Relaxed structures: F-43m CdS(110) on P63mc InN(11-20)

3 cells of CdS(110) on 2 of InN(11-20), with [001] along [0001]; the film is strained by −1.4% and −2.4% in the plane and +2.2% along its normal. The learned potential PET-MAD placed the film on the substrate, for up to three pairs of terminations. DFT then relaxed up to 6 Å on each side of the interface, with the rest of the substrate held and the rest of the film rigid, and the same atoms of each slab alone.

The strained slab of F-43m CdS(110) alone (33 Cd and 33 S atoms), relaxed in r2SCAN+rVV10:
66
Lattice="5.723 0 0 0 12.2644 0 0 0 34.56" pbc="T T F"
S 1.523 3.543 6.541
S 1.523 7.632 6.541
S 1.523 11.72 6.541
Cd 2.702 1.5 7.198
Cd 2.702 5.588 7.198
Cd 2.702 9.677 7.198
Cd 0.263 3.542 8.705
Cd 0.263 7.63 8.705
Cd 0.263 11.718 8.705
S 4.511 1.497 8.886
S 4.511 5.585 8.886
S 4.511 9.674 8.886
S 1.614 3.537 10.895
S 1.614 7.625 10.895
S 1.614 11.713 10.895
Cd 3.091 1.492 10.982
Cd 3.091 5.581 10.982
Cd 3.091 9.669 10.982
S 4.521 1.49 13.044
Cd 0.277 3.533 13.045
S 4.521 5.578 13.044
Cd 0.277 7.621 13.045
S 4.521 9.666 13.044
Cd 0.277 11.709 13.045
Cd 3.138 1.489 15.163
S 1.659 3.534 15.162
Cd 3.138 5.577 15.163
S 1.659 7.622 15.162
Cd 3.138 9.665 15.163
S 1.659 11.71 15.162
S 4.521 1.49 17.28
Cd 0.277 3.533 17.281
S 4.521 5.578 17.28
Cd 0.277 7.621 17.281
S 4.521 9.666 17.28
Cd 0.277 11.709 17.281
Cd 3.138 1.489 19.399
S 1.659 3.534 19.398
Cd 3.138 5.577 19.399
S 1.659 7.622 19.398
Cd 3.138 9.665 19.399
S 1.659 11.71 19.398
S 4.521 1.49 21.516
Cd 0.277 3.533 21.517
S 4.521 5.578 21.516
Cd 0.277 7.621 21.517
S 4.521 9.666 21.516
Cd 0.277 11.709 21.517
Cd 3.091 1.5 23.577
Cd 3.091 5.588 23.577
Cd 3.091 9.677 23.577
S 1.614 3.546 23.665
S 1.614 7.634 23.665
S 1.614 11.722 23.665
S 4.514 1.513 25.671
S 4.514 5.601 25.671
S 4.514 9.689 25.671
Cd 0.263 3.556 25.858
Cd 0.263 7.644 25.858
Cd 0.263 11.732 25.858
Cd 2.703 1.516 27.355
Cd 2.703 5.604 27.355
Cd 2.703 9.692 27.355
S 1.525 3.559 28.019
S 1.525 7.647 28.019
S 1.525 11.735 28.019
